Relaxed structures: Fddd InOF(100) on I-42d AgGaS2(110)

1 cell of InOF(100) on 1 of AgGaS2(110), with [01-1] along [1-11]; the film is strained by +0.9% and −3.3% in the plane and +1.7% along its normal. The learned potential PET-MAD placed the film on the substrate, for up to three pairs of terminations. DFT then relaxed up to 6 Å on each side of the interface, with the rest of the substrate held and the rest of the film rigid, and the same atoms of each slab alone.

The interface (11 Ag, 22 F, 11 Ga, 22 In, 22 O and 22 S atoms), relaxed in r2SCAN+rVV10:
110
Lattice="6.56 0 0 -1.5469 6.375 0 0 0 56" pbc="T T F"
S 2.85 5.71 6.864
S 0.042 2.32 7.518
Ag 2.267 3.533 7.837
Ga 6.098 0.163 7.893
Ag 1.957 6.259 9.17
S -0.564 5.521 9.283
Ga 5.769 3.246 9.408
S 3.637 2.438 9.628
S 0.32 2.533 11.293
Ag 6.537 0.018 11.469
Ga 2.497 3.181 11.453
S 2.626 5.462 11.565
S 3.425 2.27 13.321
Ga 3.28 0 13.474
Ag -0.773 3.188 13.474
S -0.439 5.699 13.628
S 2.841 5.699 15.348
Ga 0 0 15.502
Ag 2.507 3.188 15.502
S 0.145 2.27 15.655
S -0.629 5.457 17.376
Ag 3.28 0 17.529
Ga -0.773 3.188 17.529
S 3.615 2.511 17.683
S 0.335 2.511 19.403
Ag 0 0 19.557
Ga 2.507 3.188 19.557
S 2.651 5.457 19.71
S 3.425 2.27 21.431
Ga 3.28 0 21.584
Ag -0.773 3.188 21.584
S -0.439 5.699 21.738
S 2.858 5.651 23.43
Ga 5.009 6.37 23.608
S 0.142 2.264 23.747
Ag 2.546 3.095 23.688
Ag 3.258 0.222 25.448
S -0.553 5.473 25.447
Ga -0.765 3.213 25.604
S 3.638 2.655 25.927
S 0.553 2.534 27.366
S 2.815 5.816 27.649
Ag 0.284 0.026 27.699
Ga 2.684 3.556 27.879
F 4.312 3.188 28.86
In -0.242 3.298 29.64
O -0.299 5.472 29.637
O 1.904 3.603 29.709
In 1.743 5.83 29.829
F 6.231 1.325 30.416
F 3.339 1.374 30.57
In 3.146 3.258 31.431
In -1.404 5.884 31.405
O 5.275 3.706 31.472
O 3.039 5.413 31.459
F 1.267 2.779 32.302
F 0.53 6.124 32.264
In 3.932 0.091 33.24
O 6.061 0.485 33.212
O 3.819 2.249 33.236
In -0.621 2.663 33.225
F 2.461 4.54 34.093
F -0.716 4.561 34.136
In 0.633 0.085 35.007
O 2.759 0.49 35.005
O 0.527 2.246 35.006
In 2.652 2.651 35.006
F 4.539 2.959 35.896
F 3.762 6.148 35.902
In -0.14 3.272 36.797
O 1.986 3.678 36.797
O -0.248 5.433 36.798
In 1.878 5.84 36.798
F 0.008 1.368 37.69
F 3.289 1.369 37.693
In 3.139 3.272 38.589
O 5.266 3.677 38.588
O 3.033 5.433 38.588
In -1.401 5.839 38.589
F 1.256 2.961 39.484
F 0.485 6.147 39.478
In 3.913 0.084 40.379
O 6.039 0.49 40.379
O 3.806 2.245 40.38
In -0.629 2.652 40.38
F -0.764 4.556 41.276
F 2.515 4.555 41.272
In 0.633 0.085 42.171
O 2.759 0.49 42.17
O 0.527 2.246 42.171
In 2.652 2.651 42.171
F 4.533 3.048 42.988
F 3.775 6.285 43.149
In -0.163 3.337 43.865
O 1.962 3.685 43.994
O -0.261 5.492 43.956
In 1.881 5.858 44.007
F 3.359 1.447 44.744
F 0.145 1.525 45.044
O 5.269 3.709 45.665
In 3.077 3.239 45.835
O 3.05 5.395 45.776
In -1.373 5.832 45.78
F 0.566 6.193 46.517
F 1.255 3.273 46.982
In 5.977 2.369 47.107
O 3.919 2.177 47.456
In 3.947 0.077 47.57
O 6.102 0.394 47.563
F 1.921 5.389 49.132

The strained slab of Fddd InOF(100) alone (22 F, 22 In and 22 O atoms), relaxed in r2SCAN+rVV10:
66
Lattice="6.56 0 0 -1.5469 6.375 0 0 0 34.56" pbc="T T F"
F 5.44 2.546 6.801
In -0.161 3.304 8.311
O -0.358 5.468 8.315
O 1.883 3.74 8.436
In 1.592 5.796 8.77
F 3.575 1.424 8.895
F 0.018 1.462 9.386
In 3.123 3.191 10.042
O 5.221 3.677 10.106
In -1.417 5.858 10.086
O 3.062 5.433 10.208
F 0.599 6.301 10.835
F 1.324 3.035 11.155
O 6.098 0.472 11.921
O 3.817 2.213 11.883
In -0.612 2.641 11.856
In 3.982 0.067 12.001
F -0.645 4.576 12.741
F 2.584 4.564 12.894
In 0.631 0.07 13.699
O 2.757 0.475 13.698
O 0.525 2.231 13.698
In 2.65 2.636 13.699
F 4.537 2.944 14.588
F 3.76 6.133 14.594
In -0.142 3.257 15.489
O 1.984 3.663 15.489
O -0.25 5.418 15.49
In 1.876 5.825 15.49
F 0.006 1.353 16.382
F 3.287 1.354 16.386
In 3.137 3.257 17.281
O 5.264 3.662 17.28
O 3.031 5.418 17.281
In -1.403 5.824 17.281
F 1.254 2.946 18.177
F 0.483 6.132 18.171
In 3.911 0.069 19.071
O 6.037 0.475 19.072
O 3.804 2.23 19.073
In -0.631 2.637 19.073
F -0.766 4.542 19.968
F 2.513 4.54 19.965
In 0.631 0.07 20.864
O 2.757 0.475 20.863
O 0.525 2.231 20.863
In 2.65 2.636 20.864
F 4.531 3.033 21.68
F 3.773 6.27 21.841
In -0.165 3.322 22.557
O -0.263 5.478 22.648
O 1.96 3.67 22.686
In 1.879 5.843 22.699
F 3.357 1.432 23.436
F 0.143 1.51 23.736
O 5.267 3.694 24.358
In 3.075 3.224 24.528
O 3.048 5.381 24.468
In -1.375 5.817 24.473
F 0.564 6.179 25.209
F 1.253 3.258 25.674
In 5.975 2.354 25.799
O 3.917 2.162 26.149
In 3.945 0.062 26.262
O 6.1 0.379 26.256
F 1.919 5.375 27.824
